Relaxed structures from a DFT study of SiH(NMe2)3 adsorbed on bare Ru(0001)

They can include metastable forms and reference structures, such as a clean host or a free molecule. Learned potentials proposed many of the starting structures, and made any amorphous part.

A slab (C6H19N3Ru64Si), relaxed in r2SCAN+rVV10 with the first 32 atoms held:
93
Lattice="10.788 0 0 -5.394 9.3427 0 0 0 27" pbc="T T F"
Ru 0 1.557 5
Ru 2.697 1.557 5
Ru 5.394 1.557 5
Ru 8.091 1.557 5
Ru -1.349 3.893 5
Ru 1.349 3.893 5
Ru 4.045 3.893 5
Ru 6.743 3.893 5
Ru -2.697 6.229 5
Ru 0 6.229 5
Ru 2.697 6.229 5
Ru 5.394 6.229 5
Ru -4.045 8.564 5
Ru -1.349 8.564 5
Ru 1.349 8.564 5
Ru 4.045 8.564 5
Ru 1.349 0.779 7.126
Ru 4.045 0.779 7.126
Ru 6.743 0.779 7.126
Ru 9.44 0.779 7.126
Ru 0 3.114 7.126
Ru 2.697 3.114 7.126
Ru 5.394 3.114 7.126
Ru 8.091 3.114 7.126
Ru -1.349 5.45 7.126
Ru 1.349 5.45 7.126
Ru 4.045 5.45 7.126
Ru 6.743 5.45 7.126
Ru -2.697 7.786 7.126
Ru 0 7.786 7.126
Ru 2.697 7.786 7.126
Ru 5.394 7.786 7.126
Ru 0.008 1.549 9.234
Ru 8.105 1.549 9.241
Ru -1.339 3.888 9.234
Ru 1.359 3.894 9.239
Ru 4.055 3.894 9.245
Ru 6.751 3.89 9.235
Ru -2.693 6.221 9.241
Ru 0.011 6.223 9.235
Ru -4.042 8.557 9.244
Ru 1.362 8.556 9.243
Ru 2.703 1.556 9.251
Ru 5.408 1.553 9.252
Ru 2.719 6.23 9.265
Ru 5.389 6.232 9.264
Ru 4.056 8.545 9.265
Ru -1.341 8.555 9.252
Ru 1.38 0.805 11.277
Ru 4.051 0.775 11.292
Ru 6.737 0.795 11.282
Ru 9.437 0.819 11.273
Ru -0.001 3.118 11.286
Ru 2.688 3.09 11.285
Ru 5.409 3.078 11.274
Ru 8.104 3.115 11.286
Ru -1.347 5.436 11.287
Ru 1.322 5.417 11.273
Ru 6.788 5.436 11.271
Ru -2.671 7.782 11.282
Ru -0.029 7.791 11.274
Ru 4.058 5.394 11.406
Ru 2.653 7.801 11.402
Ru 5.442 7.817 11.406
H 9.971 0.594 13.559
H 6.327 5.081 13.558
N 4.191 5.227 13.628
H 1.248 5.996 13.557
N 2.439 7.773 13.626
N 5.52 8.016 13.628
H 8.222 0.524 13.871
H 0.89 0.605 13.936
H 5.481 3.6 13.941
H 2.184 4.518 13.877
H -3.651 6.632 13.879
Si 4.049 7.006 13.893
H 0.384 7.47 13.933
H 6.575 0.02 14.148
C 10.744 0.061 14.114
H 3.444 3.343 14.15
C 5.478 4.681 14.115
C 1.323 6.933 14.112
H -3.263 8.311 14.151
C 3.17 4.39 14.308
C -4.033 7.55 14.309
C 2.226 9.078 14.304
H 10.513 0.078 15.189
H 5.609 4.877 15.19
H 1.423 6.725 15.187
H 3.151 4.603 15.385
H 4.048 7.007 15.414
H -4.209 7.428 15.386
H 2.422 8.989 15.381

A slab (C6H19N3Ru64Si), relaxed in r2SCAN+rVV10 with the first 32 atoms held:
93
Lattice="10.788 0 0 -5.394 9.3427 0 0 0 27" pbc="T T F"
Ru 0 1.557 5
Ru 2.697 1.557 5
Ru 5.394 1.557 5
Ru 8.091 1.557 5
Ru -1.349 3.893 5
Ru 1.349 3.893 5
Ru 4.045 3.893 5
Ru 6.743 3.893 5
Ru -2.697 6.229 5
Ru 0 6.229 5
Ru 2.697 6.229 5
Ru 5.394 6.229 5
Ru -4.045 8.564 5
Ru -1.349 8.564 5
Ru 1.349 8.564 5
Ru 4.045 8.564 5
Ru 1.349 0.779 7.126
Ru 4.045 0.779 7.126
Ru 6.743 0.779 7.126
Ru 9.44 0.779 7.126
Ru 0 3.114 7.126
Ru 2.697 3.114 7.126
Ru 5.394 3.114 7.126
Ru 8.091 3.114 7.126
Ru -1.349 5.45 7.126
Ru 1.349 5.45 7.126
Ru 4.045 5.45 7.126
Ru 6.743 5.45 7.126
Ru -2.697 7.786 7.126
Ru 0 7.786 7.126
Ru 2.697 7.786 7.126
Ru 5.394 7.786 7.126
Ru 5.402 1.548 9.247
Ru 8.107 1.547 9.243
Ru 1.35 3.884 9.244
Ru 4.057 3.887 9.241
Ru 6.751 3.891 9.243
Ru -2.685 6.225 9.247
Ru 0.009 6.219 9.234
Ru 2.703 6.227 9.246
Ru 5.401 6.221 9.241
Ru -4.037 8.568 9.244
Ru -1.343 8.561 9.235
Ru 1.361 8.562 9.234
Ru 0.009 1.553 9.29
Ru 2.694 1.553 9.251
Ru -1.333 3.878 9.25
Ru 4.06 8.569 9.25
Ru 4.071 0.773 11.281
Ru 6.717 0.761 11.275
Ru 2.737 3.132 11.273
Ru 5.398 3.12 11.286
Ru 8.065 3.13 11.27
Ru 4.057 5.444 11.286
Ru 6.741 5.442 11.285
Ru -1.353 5.465 11.282
Ru 1.36 5.482 11.277
Ru 5.396 7.742 11.272
Ru -2.664 7.765 11.275
Ru 0.004 7.783 11.294
Ru 2.69 7.763 11.283
Ru 1.397 0.739 11.403
Ru 9.391 0.755 11.405
Ru 0.014 3.168 11.406
N 1.467 0.547 13.637
N 9.187 0.791 13.64
H 8.003 2.575 13.579
N 0.145 3.324 13.641
H 2.282 3.457 13.58
H 5.905 7.973 13.577
H 7.132 1.106 13.943
Si 0.004 1.553 13.932
H 3.1 1.916 13.883
H -1.858 4.05 13.89
H 1.445 4.946 13.946
H -3.173 7.951 13.935
H 4.163 8.034 13.885
H 3.473 0.234 14.149
C 8.072 1.636 14.128
C 1.435 3.866 14.129
C -4.101 8.501 14.124
H -0.59 5.218 14.15
H 2.52 8.552 14.153
C 2.712 1.001 14.313
C -0.872 4.174 14.317
C 3.565 8.828 14.316
H 8.172 1.837 15.205
H 1.559 3.678 15.205
H -4.321 8.485 15.202
H 2.544 1.122 15.391
H 0.005 1.55 15.45
H -0.889 3.971 15.396
H 3.755 8.913 15.395

A slab (C6H19N3Ru64Si), relaxed in r2SCAN+rVV10 with the first 32 atoms held:
93
Lattice="10.788 0 0 -5.394 9.3427 0 0 0 27" pbc="T T F"
Ru 0 1.557 5
Ru 2.697 1.557 5
Ru 5.394 1.557 5
Ru 8.091 1.557 5
Ru -1.349 3.893 5
Ru 1.349 3.893 5
Ru 4.045 3.893 5
Ru 6.743 3.893 5
Ru -2.697 6.229 5
Ru 0 6.229 5
Ru 2.697 6.229 5
Ru 5.394 6.229 5
Ru -4.045 8.564 5
Ru -1.349 8.564 5
Ru 1.349 8.564 5
Ru 4.045 8.564 5
Ru 1.349 0.779 7.126
Ru 4.045 0.779 7.126
Ru 6.743 0.779 7.126
Ru 9.44 0.779 7.126
Ru 0 3.114 7.126
Ru 2.697 3.114 7.126
Ru 5.394 3.114 7.126
Ru 8.091 3.114 7.126
Ru -1.349 5.45 7.126
Ru 1.349 5.45 7.126
Ru 4.045 5.45 7.126
Ru 6.743 5.45 7.126
Ru -2.697 7.786 7.126
Ru 0 7.786 7.126
Ru 2.697 7.786 7.126
Ru 5.394 7.786 7.126
Ru 0.015 1.55 9.245
Ru 2.703 1.554 9.244
Ru 8.093 1.55 9.247
Ru -1.341 3.892 9.233
Ru 4.057 3.895 9.239
Ru -2.686 6.217 9.244
Ru 0.008 6.225 9.236
Ru 2.707 6.224 9.239
Ru -4.038 8.566 9.245
Ru 1.355 8.559 9.241
Ru 5.405 1.549 9.252
Ru 1.353 3.883 9.251
Ru 6.749 3.887 9.258
Ru 5.398 6.226 9.251
Ru -1.344 8.57 9.252
Ru 4.063 8.559 9.254
Ru 4.077 0.768 11.296
Ru 6.72 0.77 11.29
Ru 9.428 0.772 11.313
Ru 5.413 3.107 11.29
Ru 8.089 3.126 11.285
Ru -0.033 3.159 11.296
Ru 2.737 3.151 11.327
Ru -1.32 5.415 11.282
Ru 6.737 5.418 11.289
Ru 1.339 5.473 11.29
Ru 4.054 5.467 11.29
Ru -2.683 7.763 11.307
Ru 0.028 7.788 11.283
Ru 2.692 7.757 11.287
Ru 5.374 7.772 11.298
Ru 1.361 0.723 11.457
H 1.286 2.275 12.28
H -2.983 7.047 13.12
H 9.427 0.259 13.287
H 3.163 3.217 13.322
H 8.917 1.939 13.799
Si 1.387 0.61 13.923
H -1.731 8.157 13.874
H 4.595 1.028 14.129
C 9.404 1.004 14.123
H 5.524 7.061 14.059
C -2.633 7.587 14.087
H 1.618 3.428 14.235
C 2.622 3.014 14.321
N -3.683 8.366 14.643
N -0.069 1.2 14.658
N 2.618 1.638 14.665
H -2.368 6.725 14.711
H 8.727 0.519 14.845
C 3.938 1.146 15.012
H 3.208 3.61 15.029
C 5.956 7.536 14.964
H 5.18 8.128 15.446
H 3.861 0.19 15.527
H 6.258 6.728 15.638
H 4.429 1.859 15.682
H -0.597 2.827 15.895
C -0.116 1.841 15.96
H 0.892 1.969 16.351
H -0.694 1.24 16.677

A slab (C6H19N3Ru64Si), relaxed in r2SCAN+rVV10 with the first 32 atoms held:
93
Lattice="10.788 0 0 -5.394 9.3427 0 0 0 27" pbc="T T F"
Ru 0 1.557 5
Ru 2.697 1.557 5
Ru 5.394 1.557 5
Ru 8.091 1.557 5
Ru -1.349 3.893 5
Ru 1.349 3.893 5
Ru 4.045 3.893 5
Ru 6.743 3.893 5
Ru -2.697 6.229 5
Ru 0 6.229 5
Ru 2.697 6.229 5
Ru 5.394 6.229 5
Ru -4.045 8.564 5
Ru -1.349 8.564 5
Ru 1.349 8.564 5
Ru 4.045 8.564 5
Ru 1.349 0.779 7.126
Ru 4.045 0.779 7.126
Ru 6.743 0.779 7.126
Ru 9.44 0.779 7.126
Ru 0 3.114 7.126
Ru 2.697 3.114 7.126
Ru 5.394 3.114 7.126
Ru 8.091 3.114 7.126
Ru -1.349 5.45 7.126
Ru 1.349 5.45 7.126
Ru 4.045 5.45 7.126
Ru 6.743 5.45 7.126
Ru -2.697 7.786 7.126
Ru 0 7.786 7.126
Ru 2.697 7.786 7.126
Ru 5.394 7.786 7.126
Ru 8.1 1.548 9.234
Ru 0.005 1.553 9.247
Ru 2.708 1.55 9.241
Ru 5.406 1.555 9.248
Ru -1.335 3.89 9.234
Ru 1.358 3.897 9.244
Ru 6.748 3.89 9.235
Ru -2.688 6.22 9.248
Ru 0.02 6.223 9.249
Ru 5.394 6.22 9.244
Ru 4.049 8.55 9.25
Ru -4.036 8.562 9.241
Ru -1.342 8.558 9.242
Ru 1.365 8.555 9.244
Ru 4.048 3.898 9.25
Ru 2.705 6.224 9.29
Ru 1.36 0.772 11.286
Ru 4.043 0.772 11.286
Ru 6.745 0.809 11.275
Ru 9.455 0.797 11.283
Ru -0.022 3.089 11.277
Ru 2.701 3.071 11.272
Ru 5.412 3.096 11.281
Ru 8.096 3.113 11.294
Ru -1.365 5.446 11.281
Ru 6.776 5.433 11.276
Ru -2.691 7.792 11.286
Ru -0.027 7.801 11.27
Ru 5.433 7.806 11.272
Ru 1.307 5.412 11.406
Ru 4.102 5.426 11.404
Ru 2.695 7.84 11.406
H 2.135 3.3 13.601
N 1.222 5.237 13.639
N 4.295 5.442 13.636
H 5.515 7.202 13.599
N 2.58 8.002 13.639
H 0.446 8.18 13.598
H 3.881 3.35 13.86
H 6.355 5.713 13.95
Si 2.699 6.227 13.925
H -0.382 6.642 13.864
H 4.598 8.689 13.867
H 6.711 0.308 13.953
H 0.425 3.319 13.955
H 5.533 3.831 14.146
C 1.365 3.85 14.141
H -0.793 4.972 14.147
C 5.425 6.26 14.138
C 1.306 8.571 14.139
H 8.75 0.536 14.152
C 4.492 4.127 14.303
C -0.015 5.724 14.306
C 3.619 8.829 14.308
H 1.582 3.842 15.219
H 5.325 6.45 15.216
H 1.189 8.387 15.217
H 4.296 4.207 15.38
H 0.153 5.853 15.383
H 2.701 6.226 15.443
H 3.646 8.617 15.386

A slab (C6H19N3Ru64Si), relaxed in r2SCAN+rVV10 with the first 32 atoms held:
93
Lattice="10.788 0 0 -5.394 9.3427 0 0 0 27" pbc="T T F"
Ru 0 1.557 5
Ru 2.697 1.557 5
Ru 5.394 1.557 5
Ru 8.091 1.557 5
Ru -1.349 3.893 5
Ru 1.349 3.893 5
Ru 4.045 3.893 5
Ru 6.743 3.893 5
Ru -2.697 6.229 5
Ru 0 6.229 5
Ru 2.697 6.229 5
Ru 5.394 6.229 5
Ru -4.045 8.564 5
Ru -1.349 8.564 5
Ru 1.349 8.564 5
Ru 4.045 8.564 5
Ru 1.349 0.779 7.126
Ru 4.045 0.779 7.126
Ru 6.743 0.779 7.126
Ru 9.44 0.779 7.126
Ru 0 3.114 7.126
Ru 2.697 3.114 7.126
Ru 5.394 3.114 7.126
Ru 8.091 3.114 7.126
Ru -1.349 5.45 7.126
Ru 1.349 5.45 7.126
Ru 4.045 5.45 7.126
Ru 6.743 5.45 7.126
Ru -2.697 7.786 7.126
Ru 0 7.786 7.126
Ru 2.697 7.786 7.126
Ru 5.394 7.786 7.126
Ru 2.701 1.553 9.23
Ru -1.336 3.885 9.248
Ru 1.355 3.887 9.241
Ru 4.058 3.891 9.245
Ru -2.687 6.225 9.246
Ru 0.01 6.222 9.236
Ru 2.702 6.229 9.246
Ru 5.399 6.218 9.243
Ru -4.035 8.557 9.227
Ru -1.344 8.566 9.234
Ru 1.362 8.563 9.239
Ru 4.055 8.568 9.243
Ru 0.012 1.553 9.262
Ru 5.404 1.552 9.252
Ru 8.102 1.551 9.252
Ru 6.753 3.887 9.25
Ru 4.059 0.776 11.291
Ru 6.713 0.767 11.286
Ru 2.729 3.107 11.28
Ru 5.403 3.117 11.293
Ru 8.066 3.13 11.28
Ru 4.058 5.449 11.279
Ru 6.743 5.43 11.292
Ru -1.363 5.482 11.278
Ru 1.358 5.482 11.277
Ru 5.386 7.736 11.293
Ru -2.655 7.765 11.311
Ru -0.003 7.788 11.29
Ru 2.692 7.77 11.282
Ru 1.347 0.799 11.406
Ru 9.399 0.754 11.382
Ru 0.015 3.179 11.382
H -3.965 8.618 12.344
Si 0.353 1.433 13.453
N 9.47 0.683 13.618
N 0.175 3.256 13.598
H 2.314 3.245 13.671
H 8.026 2.241 13.767
H 1.555 4.855 13.775
H 5.057 8.136 13.809
H -1.857 3.832 13.871
H 3.28 8.085 13.871
H 2.95 0.299 13.957
H 7.42 0.623 14.055
C 1.459 3.802 14.078
H -0.676 5.096 14.13
C 8.275 1.289 14.228
C 4.167 8.659 14.171
C -0.874 4.028 14.284
N 1.189 0.945 14.888
C 2.554 0.474 14.959
H 1.512 3.743 15.174
H 8.399 1.421 15.311
H 4.215 8.694 15.266
H -0.871 3.824 15.363
H 3.207 1.207 15.458
H -2.775 8.874 15.519
H -0.388 1.591 16.121
C 0.631 1.206 16.197
H 0.597 0.291 16.807
H 1.225 1.945 16.756

A slab (C6H19N3Ru64Si), relaxed in r2SCAN+rVV10 with the first 32 atoms held:
93
Lattice="10.788 0 0 -5.394 9.3427 0 0 0 27" pbc="T T F"
Ru 0 1.557 5
Ru 2.697 1.557 5
Ru 5.394 1.557 5
Ru 8.091 1.557 5
Ru -1.349 3.893 5
Ru 1.349 3.893 5
Ru 4.045 3.893 5
Ru 6.743 3.893 5
Ru -2.697 6.229 5
Ru 0 6.229 5
Ru 2.697 6.229 5
Ru 5.394 6.229 5
Ru -4.045 8.564 5
Ru -1.349 8.564 5
Ru 1.349 8.564 5
Ru 4.045 8.564 5
Ru 1.349 0.779 7.126
Ru 4.045 0.779 7.126
Ru 6.743 0.779 7.126
Ru 9.44 0.779 7.126
Ru 0 3.114 7.126
Ru 2.697 3.114 7.126
Ru 5.394 3.114 7.126
Ru 8.091 3.114 7.126
Ru -1.349 5.45 7.126
Ru 1.349 5.45 7.126
Ru 4.045 5.45 7.126
Ru 6.743 5.45 7.126
Ru -2.697 7.786 7.126
Ru 0 7.786 7.126
Ru 2.697 7.786 7.126
Ru 5.394 7.786 7.126
Ru 5.403 1.549 9.247
Ru 2.699 1.552 9.242
Ru 8.107 1.551 9.242
Ru -1.339 3.891 9.234
Ru 1.357 3.891 9.233
Ru 4.063 3.889 9.246
Ru 6.744 3.889 9.246
Ru -2.689 6.226 9.24
Ru 0.009 6.215 9.241
Ru 2.705 6.227 9.246
Ru -1.342 8.561 9.237
Ru 1.361 8.561 9.239
Ru 0.009 1.556 9.258
Ru 5.403 6.226 9.251
Ru -4.039 8.562 9.252
Ru 4.057 8.564 9.253
Ru 4.073 0.766 11.276
Ru 6.724 0.763 11.275
Ru 2.728 3.133 11.278
Ru 5.397 3.118 11.28
Ru 8.074 3.13 11.279
Ru 4.053 5.444 11.293
Ru 6.742 5.447 11.29
Ru -1.361 5.469 11.308
Ru 1.374 5.47 11.309
Ru 5.398 7.744 11.283
Ru -2.664 7.754 11.279
Ru 0.002 7.79 11.294
Ru 2.683 7.759 11.286
Ru 1.403 0.75 11.373
Ru 9.396 0.764 11.383
Ru 0.014 3.088 11.411
H -0.027 4.63 12.336
Si 0.035 1.942 13.473
N 1.488 0.815 13.582
N 9.299 0.924 13.616
H 2.631 2.616 13.722
H 8.268 2.796 13.668
H 3.573 1.11 13.811
H 7.23 1.347 13.783
H -4.545 8.139 13.791
H 4.409 8.216 13.889
H 2.704 8.598 14.025
C 2.63 1.589 14.109
C 8.192 1.782 14.085
H -2.845 8.422 14.101
H 0.687 4.698 14.168
C -3.849 8.843 14.24
C 3.713 8.958 14.264
N 0.077 2.849 14.953
C 0.541 4.207 15.128
H 2.585 1.638 15.205
H 8.215 1.875 15.178
H -4.046 8.93 15.317
H 3.799 9.032 15.356
H 1.499 4.234 15.671
H -0.184 4.798 15.705
H -0.36 1.135 16.097
C -0.055 2.173 16.227
H 0.892 2.173 16.789
H -0.805 2.666 16.862

A slab (C6H19N3Ru64Si), relaxed in r2SCAN+rVV10 with the first 32 atoms held:
93
Lattice="10.788 0 0 -5.394 9.3427 0 0 0 27" pbc="T T F"
Ru 0 1.557 5
Ru 2.697 1.557 5
Ru 5.394 1.557 5
Ru 8.091 1.557 5
Ru -1.349 3.893 5
Ru 1.349 3.893 5
Ru 4.045 3.893 5
Ru 6.743 3.893 5
Ru -2.697 6.229 5
Ru 0 6.229 5
Ru 2.697 6.229 5
Ru 5.394 6.229 5
Ru -4.045 8.564 5
Ru -1.349 8.564 5
Ru 1.349 8.564 5
Ru 4.045 8.564 5
Ru 1.349 0.779 7.126
Ru 4.045 0.779 7.126
Ru 6.743 0.779 7.126
Ru 9.44 0.779 7.126
Ru 0 3.114 7.126
Ru 2.697 3.114 7.126
Ru 5.394 3.114 7.126
Ru 8.091 3.114 7.126
Ru -1.349 5.45 7.126
Ru 1.349 5.45 7.126
Ru 4.045 5.45 7.126
Ru 6.743 5.45 7.126
Ru -2.697 7.786 7.126
Ru 0 7.786 7.126
Ru 2.697 7.786 7.126
Ru 5.394 7.786 7.126
Ru 0.009 1.545 9.243
Ru 2.71 1.553 9.224
Ru 5.407 1.552 9.241
Ru 8.096 1.55 9.244
Ru -1.338 3.888 9.244
Ru 1.357 3.881 9.247
Ru 4.051 3.888 9.249
Ru -2.688 6.223 9.239
Ru 0.008 6.221 9.238
Ru 2.705 6.227 9.242
Ru 5.398 6.222 9.245
Ru -4.043 8.559 9.249
Ru -1.347 8.562 9.248
Ru 1.363 8.557 9.241
Ru 6.755 3.893 9.26
Ru 4.062 8.563 9.255
Ru 4.082 0.779 11.302
Ru 6.703 0.772 11.278
Ru 0.036 3.144 11.29
Ru 2.698 3.126 11.294
Ru 5.398 3.116 11.292
Ru 8.074 3.134 11.28
Ru 4.032 5.41 11.285
Ru 6.751 5.425 11.283
Ru -1.339 5.455 11.282
Ru 1.349 5.452 11.29
Ru -2.643 7.755 11.297
Ru 0.018 7.772 11.292
Ru 2.669 7.764 11.275
Ru 1.326 0.778 11.402
Ru 9.398 0.82 11.37
Ru 5.403 7.73 11.373
H 2.685 0.083 12.353
Si 0.286 0.236 13.45
N 9.402 0.984 13.588
N 5.503 7.755 13.609
H -0.327 2.84 13.677
H 8.686 2.969 13.774
H 3.437 7.263 13.759
H -3.156 7.669 13.781
H 2.503 8.84 13.83
H 6.795 6.1 13.854
H 2.575 1.911 13.954
H 7.379 1.145 14.112
C -1.234 2.366 14.078
H 4.55 5.943 14.055
C 4.389 7.015 14.222
C -4.049 7.156 14.151
C 8.209 0.444 14.259
N 1.124 0.721 14.884
C 2.214 1.668 14.955
H -1.162 2.379 15.173
H -4.045 7.217 15.247
H 8.381 0.328 15.338
H 4.333 7.193 15.304
H 1.902 2.606 15.441
H 3.056 1.257 15.529
H 5.165 9.025 16.115
C 0.612 0.374 16.193
H 0.265 1.261 16.745
H -4.009 9.235 16.808

A slab (C6H19N3Ru64Si), relaxed in rev-vdW-DF2 with the first 32 atoms held:
93
Lattice="10.8452 0 0 -5.4226 9.3922 0 0 0 27.1431" pbc="T T F"
Ru 0 1.565 5.026
Ru 2.711 1.565 5.026
Ru 5.423 1.565 5.026
Ru 8.134 1.565 5.026
Ru -1.356 3.914 5.026
Ru 1.356 3.914 5.026
Ru 4.066 3.914 5.026
Ru 6.779 3.914 5.026
Ru -2.711 6.262 5.026
Ru 0 6.262 5.026
Ru 2.711 6.262 5.026
Ru 5.423 6.262 5.026
Ru -4.066 8.609 5.026
Ru -1.356 8.609 5.026
Ru 1.356 8.609 5.026
Ru 4.066 8.609 5.026
Ru 1.356 0.783 7.164
Ru 4.066 0.783 7.164
Ru 6.779 0.783 7.164
Ru 9.49 0.783 7.164
Ru 0 3.131 7.164
Ru 2.711 3.131 7.164
Ru 5.423 3.131 7.164
Ru 8.134 3.131 7.164
Ru -1.356 5.479 7.164
Ru 1.356 5.479 7.164
Ru 4.066 5.479 7.164
Ru 6.779 5.479 7.164
Ru -2.711 7.827 7.164
Ru 0 7.827 7.164
Ru 2.711 7.827 7.164
Ru 5.423 7.827 7.164
Ru 0.004 1.557 9.283
Ru 2.715 1.563 9.297
Ru 5.433 1.563 9.297
Ru 8.146 1.558 9.284
Ru -1.348 3.909 9.283
Ru 1.365 3.915 9.283
Ru 4.074 3.916 9.294
Ru 6.785 3.915 9.284
Ru -2.709 6.255 9.284
Ru 0.012 6.256 9.284
Ru 2.731 6.264 9.315
Ru 5.417 6.265 9.314
Ru -4.066 8.602 9.294
Ru -1.349 8.602 9.297
Ru 1.368 8.602 9.292
Ru 4.075 8.591 9.315
Ru 1.378 0.807 11.339
Ru 6.767 0.804 11.337
Ru 9.494 0.824 11.334
Ru -0.003 3.133 11.348
Ru 2.701 3.102 11.34
Ru 5.438 3.103 11.337
Ru 8.145 3.134 11.348
Ru -1.354 5.468 11.348
Ru 1.323 5.453 11.334
Ru 6.819 5.457 11.333
Ru -2.68 7.826 11.338
Ru -0.025 7.828 11.337
Ru 4.072 0.78 11.353
Ru 4.071 5.424 11.471
Ru 2.671 7.85 11.467
Ru 5.472 7.852 11.471
N 4.086 5.247 13.709
N 2.508 7.928 13.706
N 5.618 7.954 13.709
H 8.577 0.585 13.805
H 10.344 0.596 13.775
H 1.987 4.782 13.81
H 6.196 4.833 13.774
H 1.095 6.307 13.771
H 7.069 6.368 13.81
Si 4.07 7.043 13.992
H 6.874 0.308 14.131
H 1.206 0.365 14.114
H 3.081 3.447 14.139
H 5.142 3.47 14.115
H 0.439 7.902 14.106
H -3.165 7.982 14.138
C 2.927 4.526 14.307
C 5.27 4.553 14.284
C -4.024 7.31 14.306
C 1.313 7.25 14.28
C -5.218 9.326 14.285
C 2.462 9.292 14.301
H 2.861 4.721 15.395
H 5.351 4.745 15.373
H 1.436 7.087 15.369
H 6.687 7.156 15.394
H 2.662 9.254 15.39
H 5.422 9.3 15.373
H 4.068 7.043 15.519

A slab (C6H19N3Ru64Si), relaxed in vdW-DF2 with the first 32 atoms held:
93
Lattice="11.1785 0 0 -5.5893 9.6809 0 0 0 27.9774" pbc="T T F"
Ru 0 1.613 5.181
Ru 2.795 1.613 5.181
Ru 5.589 1.613 5.181
Ru 8.384 1.613 5.181
Ru -1.398 4.034 5.181
Ru 1.398 4.034 5.181
Ru 4.191 4.034 5.181
Ru 6.987 4.034 5.181
Ru -2.795 6.455 5.181
Ru 0 6.455 5.181
Ru 2.795 6.455 5.181
Ru 5.589 6.455 5.181
Ru -4.191 8.874 5.181
Ru -1.398 8.874 5.181
Ru 1.398 8.874 5.181
Ru 4.191 8.874 5.181
Ru 1.398 0.807 7.384
Ru 4.191 0.807 7.384
Ru 6.987 0.807 7.384
Ru 9.782 0.807 7.384
Ru 0 3.227 7.384
Ru 2.795 3.227 7.384
Ru 5.589 3.227 7.384
Ru 8.384 3.227 7.384
Ru -1.398 5.647 7.384
Ru 1.398 5.647 7.384
Ru 4.191 5.647 7.384
Ru 6.987 5.647 7.384
Ru -2.795 8.068 7.384
Ru 0 8.068 7.384
Ru 2.795 8.068 7.384
Ru 5.589 8.068 7.384
Ru 0.004 1.607 9.566
Ru 2.799 1.611 9.577
Ru 5.598 1.612 9.577
Ru 8.395 1.607 9.567
Ru -1.391 4.03 9.567
Ru 1.405 4.035 9.566
Ru 4.198 4.04 9.587
Ru 6.992 4.035 9.566
Ru -2.793 6.449 9.567
Ru 0.011 6.449 9.566
Ru 2.815 6.458 9.61
Ru 5.581 6.459 9.609
Ru -4.194 8.866 9.587
Ru -1.391 8.868 9.577
Ru 1.412 8.866 9.586
Ru 4.199 8.855 9.61
Ru 1.418 0.834 11.684
Ru 4.196 0.805 11.697
Ru 6.974 0.831 11.682
Ru 9.786 0.851 11.676
Ru -0.001 3.228 11.696
Ru 2.782 3.197 11.684
Ru 5.607 3.199 11.682
Ru 8.391 3.229 11.696
Ru -1.396 5.64 11.696
Ru 1.361 5.621 11.676
Ru 7.028 5.623 11.675
Ru -2.761 8.066 11.683
Ru -0.027 8.067 11.681
Ru 4.194 5.601 11.811
Ru 2.759 8.089 11.809
Ru 5.632 8.089 11.811
H 10.661 0.526 14.336
H 6.307 5.034 14.343
N 4.2 5.513 14.337
H 1.206 6.548 14.334
N 2.677 8.131 14.334
N 5.707 8.141 14.336
H 8.878 0.523 14.371
H 2.099 5.005 14.373
H 7.197 6.576 14.371
H 7.184 0.244 14.661
H 1.175 0.27 14.66
H 3.188 3.679 14.672
H 5.24 3.692 14.656
H 0.581 8.141 14.659
H -3.377 8.182 14.665
Si 4.195 7.262 14.806
C 3.016 4.736 14.877
C 5.401 4.751 14.86
C -4.206 7.505 14.874
C 1.417 7.47 14.857
C 2.594 9.546 14.872
C -5.413 9.563 14.859
H 5.521 4.89 15.944
H 1.479 7.291 15.94
H 5.579 9.599 15.942
H 2.91 4.875 15.962
H 6.908 7.346 15.959
H 2.763 9.569 15.957
H 4.193 7.263 16.305
